Relaxed point defects in Si2BAs (I-42d)

Each is one defect in a periodic cell, named by the atoms that it adds and removes. Nearby atoms may have rearranged, and its site needn't be the most stable one. Unless it was free, the lattice is the bulk crystal's, which may come from another functional.

One interstitial Mg atom (As12B12MgSi24, charge +2), loosely relaxed in r2SCAN:
49
Lattice="2.5426 -7.6278 -5.0219 2.5426 7.6278 -5.0219 7.6278 -2.5426 5.0219" pbc="T T T"
B 5.118 -2.551 -7.544
B 5.083 2.546 -7.529
Si 6.341 -1.55 -6.264
Si 3.811 1.578 -6.294
Si 3.84 -3.518 -6.162
B 2.557 -7.611 -5.027
As 5.117 -5.105 -4.988
B 2.546 -2.536 -5.001
B 7.597 -2.532 -5.034
As 5.061 0.008 -5.016
As 10.158 -0.003 -5.008
B 2.552 2.546 -5.024
Si 3.501 -6.348 -3.751
Si 6.686 -3.811 -3.758
Si 11.762 -3.729 -3.77
Si 8.576 -1.28 -3.778
Si 6.688 1.255 -3.796
Si 3.712 3.816 -3.781
Si 3.518 -1.287 -3.743
As 5.081 -7.627 -2.518
B 7.638 -5.086 -2.506
As 5.107 -2.554 -2.51
As 10.151 -2.547 -2.503
B 2.565 -0.033 -2.491
B 7.615 -0.026 -2.539
As 5.122 2.497 -2.5
Si 8.902 0.969 -1.378
Si 6.358 -6.048 -1.259
Si 3.837 -4.138 -1.272
Si 1.269 -0.963 -1.251
Si 6.361 -0.962 -1.258
Si 6.274 4.201 -1.323
Si 8.816 -9.281 -1.188
Si 8.907 -4.144 -1.246
Si 3.816 0.945 -1.245
As 7.55 2.64 -0.118
B 5.089 -5.09 -0.011
As 7.621 -2.556 -0.012
As 2.606 -2.513 -0.043
B 5.097 -0.002 -0.006
Si 6.036 -3.822 1.246
Si 9.224 -6.365 1.255
Si 9.214 -1.375 1.273
Si 4.142 -1.252 1.255
Si 6.001 1.272 1.26
Mg 8.894 1.266 1.253
As 7.649 -5.071 2.483
B 5.071 -2.55 2.491
As 7.549 -0.099 2.635
